Relaxed structures: Na2HgSe2

Biaxial strain was applied to Na2HgSe2 in the (001) plane. Positive strain is tensile. Indices refer to the conventional cell of the ordered crystal (I4/mmm). The atoms and the rest of the lattice relaxed, so that the only stress is the imposed one.

Na2HgSe2 (I4/mmm), -1.6% biaxial strain in the (001) plane, relaxed in r2SCAN:
{"group": "I4/mmm", "cell": {"a": 4.176, "c": 16.415}, "sites": [["Hg", "2a", 0, 0, 0], ["Na", "4e", 0, 0, 0.3339], ["Se", "4e", 0, 0, 0.1481]]}

Na2HgSe2 (I4/mmm), -1.6% biaxial strain in the (001) plane, relaxed in PBEsol:
{"group": "I4/mmm", "cell": {"a": 4.16, "c": 16.325}, "sites": [["Hg", "2a", 0, 0, 0], ["Na", "4e", 0, 0, 0.3361], ["Se", "4e", 0, 0, 0.1485]]}

Na2HgSe2 (I4/mmm), -0.8% biaxial strain in the (001) plane, relaxed in r2SCAN:
{"group": "I4/mmm", "cell": {"a": 4.209, "c": 16.39}, "sites": [["Hg", "2a", 0, 0, 0], ["Na", "4e", 0, 0, 0.3341], ["Se", "4e", 0, 0, 0.1483]]}

Na2HgSe2 (I4/mmm), -0.8% biaxial strain in the (001) plane, relaxed in PBEsol:
{"group": "I4/mmm", "cell": {"a": 4.194, "c": 16.299}, "sites": [["Hg", "2a", 0, 0, 0], ["Na", "4e", 0, 0, 0.3363], ["Se", "4e", 0, 0, 0.1487]]}

Na2HgSe2 (I4/mmm), +0.8% biaxial strain in the (001) plane, relaxed in r2SCAN:
{"group": "I4/mmm", "cell": {"a": 4.277, "c": 16.344}, "sites": [["Hg", "2a", 0, 0, 0], ["Na", "4e", 0, 0, 0.3343], ["Se", "4e", 0, 0, 0.1487]]}

Na2HgSe2 (I4/mmm), +0.8% biaxial strain in the (001) plane, relaxed in PBEsol:
{"group": "I4/mmm", "cell": {"a": 4.261, "c": 16.252}, "sites": [["Hg", "2a", 0, 0, 0], ["Na", "4e", 0, 0, 0.3365], ["Se", "4e", 0, 0, 0.1491]]}

Na2HgSe2 (I4/mmm), +1.6% biaxial strain in the (001) plane, relaxed in r2SCAN:
{"group": "I4/mmm", "cell": {"a": 4.311, "c": 16.322}, "sites": [["Hg", "2a", 0, 0, 0], ["Na", "4e", 0, 0, 0.3343], ["Se", "4e", 0, 0, 0.1489]]}

Na2HgSe2 (I4/mmm), +1.6% biaxial strain in the (001) plane, relaxed in PBEsol:
{"group": "I4/mmm", "cell": {"a": 4.295, "c": 16.231}, "sites": [["Hg", "2a", 0, 0, 0], ["Na", "4e", 0, 0, 0.3365], ["Se", "4e", 0, 0, 0.1492]]}

Na2HgSe2 (I4/mmm), +1.6% biaxial strain in the (001) plane, other dimensions held, relaxed in r2SCAN:
{"group": "I4/mmm", "cell": {"a": 4.311, "c": 16.366}, "sites": [["Hg", "2a", 0, 0, 0], ["Na", "4e", 0, 0, 0.3343], ["Se", "4e", 0, 0, 0.1486]]}

Na2HgSe2 (I4/mmm), +1.6% biaxial strain in the (001) plane, other dimensions held, relaxed in PBEsol:
{"group": "I4/mmm", "cell": {"a": 4.295, "c": 16.274}, "sites": [["Hg", "2a", 0, 0, 0], ["Na", "4e", 0, 0, 0.3365], ["Se", "4e", 0, 0, 0.1489]]}
